Relaxed structures from a DFT study of Cl on O's site in amorphous In-Zn oxide (In:Zn = 1:1)

They can include metastable forms and reference structures, such as a clean host or a free molecule. Learned potentials proposed many of the starting structures, and made any amorphous part.

A periodic cell (ClIn36O89Zn36, charge +1), relaxed in r2SCAN:
162
Lattice="12.7836 0 0 0 12.7836 0 0 0 12.7836" pbc="T T T"
Zn 4.949 5.043 0.074
O 2.169 3.821 0.215
O 8.178 5.227 0.253
In 4.701 12.019 0.322
Zn 8.475 0.731 0.426
Zn 0.972 2.354 0.415
In 10.366 5.543 0.394
O 5.435 6.942 0.473
In 7.62 7.222 0.538
O 9.713 7.659 0.546
O 10.699 0.978 0.585
Zn 5.71 2.322 0.612
Zn 5.372 8.968 0.604
Zn 1.633 10.265 0.757
O 12.154 6.397 0.981
O 2.477 6.68 0.974
O 7.656 2.545 1.084
O 10.714 10.427 1.128
In 11.627 8.434 1.243
Zn 10.65 2.78 1.275
In 1.077 5.194 1.434
O 12.488 3.494 1.498
In 8.569 10.504 1.467
O 2.962 11.504 1.522
In 11.933 12.35 1.522
O 7.132 9.015 1.585
O 3.951 8.971 1.841
O 4.275 1.617 1.938
O 0.82 0.993 1.964
O 5.333 4.442 1.953
O 8.544 12.516 2.004
O 5.756 11.649 2.136
In 7.721 4.341 2.174
O 0.673 9.278 2.168
O 9.954 4.331 2.25
Zn 5.235 6.454 2.452
In 2.683 0.408 2.643
In 2.367 7.918 2.719
O 7.247 6.489 2.811
O 1.99 3.912 3.11
In 3.985 3.397 3.211
In 4.314 10.489 3.181
In 5.876 0.578 3.335
In 0.139 2.641 3.325
O 0.912 6.457 3.352
Zn 7.181 8.409 3.516
O 11.108 8.402 3.54
O 11.599 11.767 3.478
Zn 12.342 9.989 3.704
O 8.694 10.22 3.708
In 9.514 12.316 3.766
O 11.005 1.835 3.885
O 3.962 6.787 3.872
O 8.13 3.929 4.174
O 4.015 12.409 4.184
O 5.378 2.348 4.327
In 10.181 3.774 4.391
In 11.84 6.656 4.368
O 2.907 9.323 4.39
O 5.734 9.455 4.424
O 7.416 12.711 4.578
Cl 1.669 1.391 4.834
O 12.43 4.176 4.827
Zn 7.985 5.971 4.782
Zn 9.71 8.933 4.823
Zn 7.096 10.766 4.848
In 1.54 5.212 4.933
O 10.081 5.84 5.116
Zn 6.725 3.287 5.31
O 8.048 7.91 5.337
Zn 4.395 8.322 5.309
Zn 4.409 5.703 5.433
O 6.236 5.222 5.456
O 3.212 4.223 5.561
Zn 1.882 10.301 5.601
O 12.76 9.963 5.658
Zn 11.05 1.148 5.764
O 9.854 12.388 5.792
O 0.311 6.656 6.062
Zn 4.099 12.757 6.132
O 10.415 2.882 6.428
Zn 11.255 11.078 6.381
O 2.385 11.816 6.633
In 7.893 0.104 6.694
O 7.305 2.207 6.794
O 10.179 9.456 6.751
O 7.433 10.769 6.763
Zn 12.12 3.748 6.865
O 4.744 7.137 6.892
Zn 0.404 8.418 6.869
O 12.118 0.058 7.086
Zn 9.934 5.962 7.103
O 5.747 12.763 7.106
O 8.319 4.888 7.238
In 1.318 0.751 7.269
In 8.057 8.871 7.289
O 3.465 1.486 7.426
O 2.284 8.944 7.381
In 6.357 5.563 7.504
O 0.878 2.842 7.583
In 2.918 3.606 7.637
Zn 5.574 1.899 7.67
In 8.893 2.974 7.939
O 2.265 5.619 7.899
O 5.049 3.945 7.967
O 11.407 5.101 8.136
Zn 2.473 10.703 8.222
O 9.184 0.849 8.277
O 9.124 7.317 8.297
Zn 6.027 11.139 8.289
In 3.259 7.395 8.426
Zn 10.573 8.674 8.597
Zn 11.145 0.621 8.658
O 12.411 8.096 8.691
In 0.42 6.026 8.81
O 6.705 9.231 8.908
O 4.164 11.38 9.021
O 1.508 0.627 9.325
In 3.623 0.792 9.601
O 11.399 2.28 9.625
O 6.492 5.866 9.552
O 5.489 1.753 9.663
Zn 0.658 2.494 9.742
Zn 8.504 5.98 9.704
O 2.989 3.034 9.81
O 8.811 3.949 9.819
O 7.25 11.892 9.761
O 1.427 10.643 9.868
Zn 8.999 12.752 10.045
In 5.021 3.914 10.079
Zn 6.107 7.698 10.062
In 10.984 4.279 10.202
O 1.732 7.132 10.164
O 4.224 8.202 10.162
O 9.767 9.571 10.152
O 0.373 4.472 10.288
In 0.624 8.851 10.528
O 10.932 12.424 10.463
In 3.699 10.275 10.745
Zn 6.612 0.669 10.771
In 7.612 10.056 10.751
O 10.152 6.112 10.911
In 1.103 12.392 11.12
Zn 2.16 4.276 11.162
O 3.864 5.358 11.236
Zn 9.957 7.974 11.319
O 8.463 1.352 11.358
O 7.586 8.016 11.35
Zn 11.168 1.455 11.496
O 3.257 12.394 11.459
O 0.402 1.529 11.602
In 10.772 10.748 11.746
In 8.182 3.417 11.819
O 11.832 8.854 11.838
O 6.002 3.637 11.887
In 3.132 7.237 11.873
O 2.325 9.23 12.028
O 5.421 10.3 11.986
O 10.383 3.58 12.183
O 8.668 11.12 12.219
O 6.04 0.626 12.566
O 0.161 11.416 12.684

A periodic cell (ClIn36O89Zn36, charge +1), relaxed in HSE06:
162
Lattice="12.7836 0 0 0 12.7836 0 0 0 12.7836" pbc="T T T"
Zn 5.016 5.082 0.033
O 2.15 3.828 0.226
O 8.178 5.238 0.253
In 4.669 12.026 0.341
Zn 0.974 2.348 0.436
In 10.361 5.55 0.38
Zn 8.527 0.772 0.463
O 5.465 6.95 0.493
In 7.632 7.232 0.517
O 9.722 7.653 0.528
O 10.712 0.993 0.591
Zn 5.729 2.348 0.619
Zn 5.381 8.975 0.622
Zn 1.628 10.261 0.751
O 12.15 6.394 0.951
O 2.464 6.691 0.954
O 7.679 2.565 1.078
O 10.728 10.404 1.116
In 11.639 8.423 1.225
Zn 10.68 2.808 1.273
In 1.073 5.205 1.423
In 8.6 10.482 1.437
O 12.508 3.501 1.524
O 2.941 11.509 1.536
In 11.922 12.354 1.525
O 7.162 9.012 1.574
O 3.94 8.979 1.844
O 5.352 4.413 1.914
O 0.812 0.988 1.994
O 4.235 1.597 1.951
O 8.585 12.475 1.987
In 7.755 4.352 2.169
O 9.965 4.356 2.247
O 0.671 9.259 2.155
O 5.713 11.67 2.157
Zn 5.258 6.429 2.454
In 2.663 0.392 2.667
In 2.375 7.909 2.706
O 7.254 6.482 2.824
In 3.986 3.383 3.14
O 2.013 3.919 3.116
In 4.301 10.482 3.185
In 0.158 2.652 3.34
O 0.914 6.45 3.325
In 5.82 0.566 3.375
Zn 7.202 8.421 3.507
O 11.112 8.385 3.537
O 11.57 11.754 3.459
Zn 12.339 9.977 3.69
O 8.682 10.196 3.704
In 9.482 12.257 3.768
O 11.03 1.88 3.881
O 3.97 6.768 3.861
O 8.146 3.938 4.166
O 3.985 12.393 4.206
O 5.371 2.371 4.291
In 10.193 3.789 4.385
In 11.855 6.656 4.36
O 2.905 9.315 4.387
O 5.73 9.449 4.409
O 7.392 12.702 4.568
Cl 1.69 1.415 4.848
O 12.446 4.186 4.829
Zn 7.98 5.977 4.776
Zn 9.718 8.922 4.824
In 1.544 5.215 4.905
Zn 7.082 10.756 4.859
O 10.1 5.839 5.111
Zn 6.731 3.281 5.285
O 8.054 7.914 5.345
Zn 4.399 8.304 5.288
Zn 4.417 5.687 5.433
O 6.246 5.212 5.481
O 3.177 4.259 5.616
O 12.766 9.963 5.644
Zn 1.89 10.292 5.615
Zn 11.036 1.163 5.739
O 9.841 12.408 5.77
O 0.338 6.668 6.018
Zn 4.073 12.749 6.165
O 10.412 2.897 6.427
Zn 11.267 11.098 6.367
In 7.882 0.109 6.679
O 10.185 9.481 6.743
O 2.358 11.82 6.653
O 7.291 2.207 6.791
O 7.446 10.777 6.764
Zn 12.125 3.759 6.866
O 4.727 7.127 6.889
Zn 0.414 8.408 6.863
O 12.107 0.079 7.078
Zn 9.946 5.955 7.095
O 5.746 12.756 7.105
In 1.304 0.758 7.277
O 8.319 4.901 7.301
In 8.074 8.881 7.28
O 3.454 1.489 7.445
O 2.28 8.948 7.396
In 6.338 5.542 7.516
O 0.877 2.838 7.591
Zn 5.566 1.888 7.689
In 2.9 3.613 7.654
In 8.883 2.971 7.922
O 5.033 3.941 8
O 2.255 5.623 7.968
O 11.426 5.107 8.146
Zn 2.453 10.707 8.243
O 9.168 0.853 8.267
O 9.147 7.336 8.267
Zn 6.035 11.146 8.306
In 3.253 7.396 8.418
Zn 10.592 8.678 8.571
Zn 11.129 0.627 8.657
O 12.425 8.085 8.688
In 0.417 6.023 8.858
O 6.733 9.238 8.897
O 4.153 11.366 9.035
O 1.503 0.616 9.326
O 6.51 5.894 9.53
In 3.605 0.774 9.602
O 11.411 2.272 9.643
Zn 8.518 5.945 9.632
O 5.457 1.727 9.678
Zn 0.664 2.491 9.752
O 2.969 3.028 9.821
O 8.831 3.912 9.815
O 7.248 11.887 9.787
O 1.386 10.651 9.872
Zn 8.984 0.001 10.053
In 4.986 3.877 10.092
Zn 6.109 7.714 10.051
O 9.795 9.557 10.144
In 10.982 4.264 10.204
O 1.711 7.138 10.192
O 4.21 8.199 10.15
O 0.358 4.47 10.311
In 0.624 8.859 10.52
O 10.915 12.418 10.464
In 7.672 10.046 10.715
Zn 6.59 0.654 10.807
In 3.708 10.273 10.759
O 10.143 6.097 10.886
In 1.111 12.386 11.127
Zn 2.16 4.279 11.176
O 3.868 5.363 11.234
Zn 9.984 7.956 11.304
O 8.433 1.352 11.383
O 7.562 8.051 11.36
Zn 11.2 1.428 11.497
O 3.239 12.383 11.454
O 0.422 1.516 11.617
In 10.784 10.741 11.738
In 8.194 3.423 11.813
O 11.845 8.861 11.83
O 6.026 3.65 11.858
In 3.103 7.236 11.854
O 2.324 9.235 12.012
O 5.376 10.32 12.023
O 10.379 3.598 12.189
O 8.697 11.085 12.202
O 5.956 0.655 12.574
O 0.151 11.434 12.69

A periodic cell (In36O90Zn36), relaxed in r2SCAN:
162
Lattice="12.7836 0 0 0 12.7836 0 0 0 12.7836" pbc="T T T"
O 2.095 3.783 0.174
O 8.274 5.29 0.187
In 10.402 5.614 0.309
O 5.338 7.17 0.272
Zn 3.823 4.686 0.396
In 7.541 7.235 0.432
Zn 8.626 0.883 0.518
Zn 1.001 2.216 0.511
O 9.716 7.699 0.528
In 4.429 12.288 0.488
O 10.739 1.034 0.573
Zn 5.813 2.66 0.653
Zn 5.404 9.179 0.652
Zn 1.651 10.289 0.78
O 12.223 6.409 0.887
O 2.659 6.417 1.02
O 7.773 2.666 1.125
O 10.761 10.443 1.139
In 11.635 8.442 1.229
Zn 10.754 2.848 1.281
In 0.995 5.133 1.53
In 8.612 10.495 1.456
In 11.932 12.352 1.533
O 12.572 3.391 1.649
O 7.169 9.012 1.582
O 5.042 4.246 1.816
O 3.867 8.987 1.784
O 2.817 11.53 1.752
O 0.784 0.899 1.993
O 8.576 12.517 1.977
Zn 5.106 6.379 2.132
O 5.686 11.638 2.122
O 3.991 1.417 2.216
O 10.077 4.44 2.235
In 7.907 4.467 2.168
O 0.689 9.22 2.152
O 7.083 6.431 2.558
In 2.392 7.86 2.706
In 2.456 0.286 3.151
O 1.972 3.891 3.167
In 4.279 10.452 3.177
In 5.778 0.528 3.357
In 3.91 3.243 3.357
O 0.92 6.44 3.363
In 0.258 2.451 3.511
Zn 7.12 8.23 3.466
O 11.126 8.411 3.513
O 11.598 11.756 3.502
O 4.028 6.751 3.75
Zn 12.379 9.994 3.68
O 8.735 10.263 3.682
In 9.506 12.349 3.764
O 10.974 1.826 3.875
O 8.229 4.022 4.188
O 5.48 2.343 4.316
O 5.763 9.389 4.349
In 10.295 3.809 4.359
In 11.897 6.739 4.423
O 2.919 9.235 4.405
O 4.077 12.261 4.37
O 7.391 12.707 4.562
O 1.46 1.239 4.755
Zn 9.703 8.955 4.76
Zn 7.098 10.74 4.761
O 12.472 4.132 4.863
In 1.555 5.17 4.959
Zn 8.102 5.874 5.099
O 10.195 5.857 5.169
Zn 6.811 3.276 5.271
Zn 4.462 5.711 5.307
O 8.069 7.861 5.266
Zn 4.443 8.29 5.276
O 3.281 4.21 5.533
O 6.248 5.183 5.481
O 0.026 9.957 5.63
Zn 1.961 10.271 5.628
Zn 11.041 1.158 5.752
O 9.84 12.398 5.791
O 0.387 6.674 6.087
Zn 11.303 11.11 6.308
Zn 4.169 12.691 6.254
O 10.426 2.905 6.411
O 2.399 11.814 6.631
In 7.898 0.094 6.68
O 10.209 9.474 6.688
O 7.412 10.758 6.687
O 7.313 2.226 6.803
In 1.366 0.863 6.883
Zn 12.13 3.759 6.861
O 4.758 7.139 6.859
Zn 0.45 8.461 6.885
O 12.143 0.086 7.02
O 8.334 4.962 7.133
Zn 9.999 6.009 7.152
In 8.087 8.903 7.227
O 5.811 12.776 7.22
O 3.513 1.521 7.36
O 2.305 9.002 7.408
O 0.935 2.893 7.486
In 6.324 5.563 7.527
In 2.978 3.624 7.623
Zn 5.621 1.912 7.762
In 8.915 3.01 7.892
O 2.335 5.641 7.851
O 5.076 3.955 8.081
O 11.45 5.134 8.109
O 9.205 0.869 8.269
O 9.155 7.383 8.27
Zn 2.387 10.795 8.266
In 3.294 7.446 8.425
Zn 6.028 11.179 8.378
Zn 10.625 8.727 8.545
Zn 11.193 0.614 8.621
In 0.482 6.064 8.738
O 12.447 8.112 8.689
O 6.775 9.327 8.89
O 1.445 0.587 9.126
O 4.125 11.414 9.055
O 6.559 6.004 9.513
In 3.535 0.797 9.556
O 11.429 2.305 9.563
Zn 0.69 2.46 9.593
O 5.415 1.708 9.73
O 8.865 4.008 9.745
Zn 8.524 6.076 9.72
O 2.916 3.016 9.782
O 1.411 10.618 9.922
O 7.232 11.978 9.86
Zn 6.146 7.809 10.036
Zn 8.984 0.11 10.069
In 11.01 4.309 10.144
O 1.823 7.119 10.13
O 9.863 9.633 10.102
In 4.971 3.871 10.193
O 0.351 4.503 10.188
O 4.273 8.289 10.15
O 10.959 12.496 10.462
In 0.69 8.787 10.581
In 7.765 10.117 10.678
In 3.666 10.365 10.826
O 10.197 6.166 10.858
Zn 6.509 0.679 10.975
In 1.009 12.439 11.015
Zn 2.027 4.305 11.074
O 3.748 5.278 11.295
Zn 9.992 8.032 11.307
O 7.679 8.081 11.283
O 8.395 1.376 11.436
Zn 11.237 1.533 11.479
O 3.117 12.461 11.481
O 0.455 1.606 11.565
In 10.854 10.793 11.74
In 8.23 3.479 11.762
O 6.158 3.716 11.804
O 11.854 8.859 11.836
In 3.392 7.282 11.932
O 10.453 3.605 12.144
O 2.332 9.17 12.076
O 5.278 10.561 12.123
O 8.756 11.095 12.214
O 0.15 11.442 12.642
O 5.73 0.922 12.686

A periodic cell (ClIn36O89Zn36, charge -1), relaxed in r2SCAN:
162
Lattice="12.7836 0 0 0 12.7836 0 0 0 12.7836" pbc="T T T"
O 2.202 3.754 0.236
O 8.148 5.271 0.212
O 5.374 7.027 0.239
Zn 8.435 0.67 0.359
In 10.343 5.571 0.36
O 10.673 1.008 0.53
Zn 5.91 2.239 0.547
Zn 1.036 2.252 0.49
In 4.617 12.222 0.481
In 7.578 7.257 0.573
O 9.708 7.675 0.569
Zn 5.386 9.126 0.666
Zn 1.581 10.287 0.738
O 12.182 6.392 0.794
O 7.801 2.603 1.04
O 2.485 6.675 0.993
O 10.731 10.403 1.13
In 11.642 8.398 1.237
Zn 10.643 2.807 1.259
In 1.053 5.18 1.36
O 12.503 3.453 1.494
In 8.585 10.475 1.484
In 11.815 12.371 1.53
O 7.136 9.025 1.647
O 2.99 11.351 1.594
O 4.5 1.471 1.692
O 5.348 4.497 1.834
O 0.761 0.913 2.018
O 8.618 12.493 1.967
O 4.241 8.631 2.108
O 0.665 9.241 2.138
In 7.682 4.409 2.17
O 9.952 4.393 2.221
O 5.75 11.535 2.186
Zn 5.001 6.558 2.345
O 7.054 6.52 2.699
In 3.959 3.23 2.788
In 2.321 7.905 2.757
O 2.033 3.9 3.02
O 0.795 6.438 3.228
In 1.904 12.314 3.179
In 0.216 2.629 3.332
In 4.349 10.375 3.275
In 5.721 0.514 3.353
O 11.488 11.765 3.495
Zn 7.023 8.296 3.614
O 11.139 8.413 3.567
Zn 12.35 10.024 3.697
O 3.62 6.464 3.806
O 8.648 10.211 3.751
In 9.408 12.277 3.804
O 11.051 1.893 3.864
O 5.322 2.403 4.148
O 8.157 3.995 4.178
In 10.244 3.834 4.336
O 4.073 12.279 4.306
In 11.924 6.707 4.472
O 2.827 9.27 4.463
O 7.347 12.693 4.577
In 1.72 5.266 4.728
O 5.659 9.364 4.658
O 12.517 4.218 4.806
Zn 9.695 8.914 4.799
Cl 1.92 1.652 4.889
Zn 7.026 10.734 4.873
Zn 8.053 5.887 5.039
Zn 6.638 3.289 5.19
O 10.172 5.859 5.17
Zn 1.692 10.713 5.174
Zn 4.441 5.81 5.4
O 8.07 7.86 5.357
O 6.22 5.214 5.482
Zn 11.04 1.184 5.715
O 3.225 4.331 5.707
O 12.758 9.953 5.714
Zn 4.106 8.558 5.788
O 9.835 12.429 5.807
O 0.535 6.706 6.023
Zn 4.122 12.695 6.195
O 10.462 2.943 6.395
Zn 11.25 11.091 6.359
In 7.881 0.122 6.684
O 7.285 2.252 6.715
O 10.173 9.474 6.747
O 2.361 11.783 6.652
Zn 12.214 3.802 6.79
Zn 0.687 8.467 6.823
O 7.447 10.769 6.779
O 12.122 0.098 7.026
O 4.802 7.108 7.003
O 8.337 4.981 7.146
In 1.334 0.762 7.221
Zn 10.022 5.993 7.154
O 5.781 12.775 7.165
In 8.104 8.875 7.306
O 2.605 8.848 7.366
O 3.494 1.465 7.453
In 6.332 5.552 7.538
O 0.881 2.834 7.626
In 2.916 3.606 7.637
Zn 5.59 1.911 7.676
In 8.892 3.035 7.837
O 5.08 3.912 8.022
O 11.5 5.126 8.125
O 2.339 5.582 8.114
O 9.199 0.922 8.23
Zn 2.532 10.628 8.173
O 9.222 7.352 8.318
Zn 6.06 11.121 8.305
Zn 11.176 0.686 8.607
In 3.365 7.303 8.604
Zn 10.695 8.709 8.568
O 12.558 8.148 8.66
In 0.478 6.062 8.873
O 6.755 9.23 8.932
O 4.196 11.364 9.038
O 1.489 0.58 9.29
In 3.61 0.744 9.579
O 11.449 2.285 9.643
O 6.574 5.909 9.564
O 5.482 1.692 9.679
Zn 0.713 2.493 9.749
O 8.873 3.977 9.737
Zn 8.553 6.016 9.7
O 7.334 11.894 9.716
O 2.96 2.969 9.83
O 1.537 10.601 9.88
Zn 9.059 0.018 9.988
In 4.98 3.807 10.101
Zn 6.18 7.715 10.129
O 9.826 9.591 10.122
In 11.028 4.29 10.179
O 0.395 4.488 10.331
O 1.799 7.13 10.276
O 4.308 8.231 10.253
O 10.979 12.428 10.415
In 0.699 8.841 10.597
Zn 6.641 0.625 10.75
In 7.66 10.095 10.755
In 3.739 10.324 10.817
O 10.181 6.137 10.889
In 1.109 12.387 11.103
Zn 2.18 4.269 11.194
O 3.898 5.312 11.207
O 8.498 1.373 11.293
Zn 9.941 7.998 11.32
O 7.681 8.068 11.382
Zn 11.219 1.453 11.48
O 3.258 12.44 11.494
O 0.452 1.528 11.615
In 10.809 10.757 11.729
In 8.256 3.431 11.772
O 6.089 3.578 11.828
O 11.854 8.862 11.834
In 3.286 7.243 11.961
O 2.39 9.233 12.098
O 5.429 10.405 12.054
O 10.407 3.62 12.156
O 8.721 11.129 12.227
O 6.255 0.472 12.582
O 0.129 11.44 12.669
Zn 5.136 5.062 12.751

A periodic cell (ClIn36O89Zn36, charge -1), relaxed in HSE06:
162
Lattice="12.7836 0 0 0 12.7836 0 0 0 12.7836" pbc="T T T"
O 2.17 3.772 0.233
O 8.141 5.287 0.203
O 5.374 7.048 0.218
Zn 8.417 0.726 0.405
In 10.335 5.575 0.359
O 10.677 1.026 0.536
Zn 1.02 2.261 0.497
In 7.582 7.274 0.538
In 4.596 12.219 0.504
Zn 5.905 2.25 0.558
O 9.72 7.672 0.555
Zn 5.385 9.133 0.692
Zn 1.574 10.282 0.736
O 12.171 6.386 0.796
O 7.794 2.635 1.045
O 2.487 6.681 0.986
O 10.756 10.38 1.125
In 11.657 8.385 1.238
Zn 10.66 2.83 1.258
In 1.053 5.191 1.357
In 8.626 10.446 1.429
O 12.51 3.471 1.517
In 11.784 12.38 1.538
O 7.16 9.034 1.611
O 2.959 11.37 1.605
O 4.489 1.486 1.706
O 5.347 4.501 1.824
O 8.674 12.443 1.935
O 0.73 0.915 2.028
O 4.234 8.629 2.132
O 0.672 9.221 2.133
In 7.689 4.442 2.165
O 9.945 4.415 2.215
O 5.704 11.551 2.224
Zn 5.001 6.563 2.345
O 7.046 6.538 2.666
In 3.971 3.237 2.783
In 2.328 7.894 2.761
O 2.054 3.89 3.025
O 0.807 6.423 3.213
In 1.85 12.304 3.174
In 0.23 2.641 3.339
In 4.319 10.376 3.291
In 5.665 0.51 3.385
O 11.446 11.75 3.483
Zn 7.045 8.316 3.589
O 11.154 8.393 3.561
Zn 12.355 10.021 3.688
O 8.619 10.176 3.736
O 3.622 6.457 3.822
In 9.364 12.215 3.801
O 11.066 1.939 3.854
O 5.32 2.411 4.143
O 8.161 4.015 4.166
In 10.245 3.849 4.325
O 4.067 12.26 4.349
In 11.942 6.694 4.455
O 2.822 9.262 4.468
O 5.654 9.358 4.645
O 7.33 12.693 4.565
In 1.728 5.259 4.715
O 12.535 4.224 4.805
Zn 9.702 8.897 4.776
Cl 1.91 1.643 4.896
Zn 6.999 10.738 4.876
Zn 8.053 5.873 5.083
Zn 6.652 3.281 5.182
O 10.199 5.853 5.162
Zn 1.704 10.722 5.191
O 8.077 7.849 5.347
Zn 4.437 5.783 5.416
O 6.217 5.195 5.516
Zn 11.022 1.196 5.686
O 3.198 4.335 5.737
O 12.763 9.954 5.706
Zn 4.113 8.543 5.779
O 9.818 12.447 5.78
O 0.556 6.713 5.98
Zn 4.107 12.695 6.23
Zn 11.259 11.11 6.335
O 10.455 2.954 6.389
In 7.874 0.126 6.67
O 7.274 2.252 6.729
O 10.178 9.491 6.719
O 2.343 11.792 6.684
Zn 12.217 3.804 6.784
Zn 0.709 8.457 6.802
O 7.46 10.776 6.77
O 12.109 0.118 7.013
O 4.786 7.09 7.009
O 8.335 4.984 7.149
Zn 10.038 5.974 7.147
In 1.319 0.766 7.226
O 5.788 12.769 7.179
In 8.124 8.877 7.262
O 2.61 8.846 7.38
O 3.488 1.468 7.474
O 0.882 2.828 7.628
In 6.318 5.527 7.56
Zn 5.59 1.897 7.715
In 2.905 3.605 7.653
In 8.889 3.037 7.824
O 5.07 3.903 8.075
O 11.518 5.125 8.13
O 2.333 5.578 8.143
O 9.19 0.929 8.22
Zn 2.53 10.622 8.191
O 9.247 7.365 8.277
Zn 6.076 11.129 8.326
Zn 10.731 8.693 8.508
Zn 11.166 0.691 8.604
In 3.359 7.3 8.602
O 12.588 8.126 8.655
In 0.481 6.053 8.897
O 6.808 9.234 8.901
O 4.194 11.351 9.059
O 1.473 0.567 9.288
O 6.609 5.966 9.535
In 3.584 0.72 9.577
O 5.448 1.651 9.715
O 11.445 2.285 9.653
O 8.881 3.971 9.725
Zn 8.57 6.034 9.675
O 7.353 11.881 9.738
Zn 0.707 2.49 9.752
O 2.93 2.96 9.841
O 1.523 10.601 9.896
Zn 9.05 0.073 10.001
In 4.927 3.749 10.136
Zn 6.178 7.752 10.12
O 9.92 9.565 10.098
In 11.021 4.281 10.179
O 4.297 8.238 10.241
O 0.376 4.491 10.339
O 1.802 7.121 10.289
O 10.964 12.428 10.413
In 0.717 8.831 10.59
In 7.841 10.054 10.635
Zn 6.617 0.578 10.793
In 3.714 10.331 10.835
O 10.192 6.128 10.872
In 1.114 12.394 11.113
Zn 2.166 4.29 11.198
O 3.902 5.307 11.208
O 8.462 1.386 11.317
Zn 10.025 7.984 11.324
O 7.691 8.089 11.362
Zn 11.235 1.433 11.483
O 3.233 12.459 11.491
O 0.455 1.524 11.619
In 10.861 10.759 11.728
In 8.252 3.444 11.765
O 6.092 3.582 11.818
O 11.89 8.866 11.838
In 3.29 7.244 11.958
O 2.37 9.22 12.091
O 5.295 10.451 12.142
O 10.389 3.641 12.158
O 8.779 11.064 12.183
O 6.237 0.474 12.624
Zn 5.166 5.084 12.738
O 0.112 11.462 12.668
